Relaxed structures from a DFT study of the aqueous equilibrium [PtCl3(H2O)]⁻ + Cl⁻ ⇌ [PtCl4]²⁻ + H2O

They can include metastable forms and fragments. Learned potentials proposed many of the starting structures.

A dissolved species (4 Cl and 1 Pt atoms, charge -2, singlet), relaxed in B3LYP-D4 in a continuum of water:
5
pbc="F F F"
Pt 0 0.001 0
Cl 0.086 0.317 2.338
Cl -0.087 -0.318 -2.338
Cl 0.737 -2.226 0.271
Cl -0.737 2.227 -0.271

A dissolved species with 12 outer waters (4 Cl, 24 H, 12 O and 1 Pt atoms, charge -2, singlet), relaxed in B3LYP-D4 in a continuum of water:
41
pbc="F F F"
Pt -0.634 0.872 -0.471
Cl 0.972 1.547 1.114
Cl -2.246 0.2 -2.054
Cl -1.778 -0.33 1.205
Cl 0.476 2.114 -2.133
O -3.256 2.571 1.789
H -2.464 3.16 1.734
H -2.879 1.672 1.76
O 3.051 -0.441 -0.405
H 2.66 -0.561 -1.31
H 2.49 0.239 0.018
O -1.017 4.171 1.395
H -0.334 3.473 1.375
H -1.21 4.341 0.441
O -0.633 -3.143 -0.004
H -1.026 -2.287 0.253
H -0.766 -3.705 0.795
O -1.693 4.444 -1.291
H -2.517 3.903 -1.224
H -1.037 3.826 -1.665
O 0.504 -1.861 3.066
H 1.149 -2.076 2.347
H -0.114 -1.237 2.639
O 2.013 -2.656 0.898
H 2.414 -1.888 0.427
H 1.165 -2.827 0.432
O 5.65 0.469 -0.632
H 4.727 0.129 -0.544
H 6.211 -0.278 -0.377
O -3.912 2.808 -0.904
H -3.547 1.986 -1.284
H -3.764 2.707 0.067
O 1.917 -0.715 -2.871
H 1.166 -1.353 -2.796
H 1.482 0.159 -2.864
O -0.893 -4.222 2.541
H -0.327 -4.973 2.775
H -0.401 -3.424 2.855
O -0.296 -2.367 -2.68
H -0.955 -1.648 -2.617
H -0.348 -2.799 -1.802

A dissolved species with 12 outer waters (4 Cl, 24 H, 12 O and 1 Pt atoms, charge -2, singlet), relaxed in B3LYP-D4 in a continuum of water:
41
pbc="F F F"
Pt 2.457 0.214 -0.445
Cl 3.367 0.432 1.72
Cl 1.606 -0.007 -2.629
Cl 3.01 -2.073 -0.413
Cl 1.959 2.513 -0.489
O 0.501 0.036 3.143
H 1.379 -0.059 2.722
H 0.168 0.88 2.755
O -1.117 0.215 0.119
H -0.165 0.006 0.083
H -1.195 0.794 0.893
O -0.037 2.543 2.053
H 0.397 2.496 1.176
H 0.677 2.913 2.615
O 2.421 3.088 3.326
H 2.827 2.428 2.726
H 2.951 3.893 3.222
O -1.004 -2.154 2.514
H -0.944 -2.739 3.283
H -0.471 -1.355 2.756
O -0.618 -2.373 -2.157
H 0.008 -1.64 -2.311
H -0.4 -2.703 -1.25
O -2.742 0.409 -4.019
H -3.012 -0.386 -3.501
H -2.19 0.926 -3.382
O -1.138 1.735 -2.213
H -1.253 1.258 -1.358
H -0.231 1.479 -2.467
O -3.252 -1.819 -2.446
H -2.292 -2.042 -2.323
H -3.623 -2.568 -2.935
O -0.838 -0.599 -5.728
H -1.244 -0.639 -6.606
H -1.545 -0.233 -5.14
O 0.15 -3.312 0.299
H -0.251 -2.884 1.094
H 1.054 -2.941 0.233
O 1.555 1.381 5.435
H 1.129 0.803 4.768
H 1.945 2.084 4.878
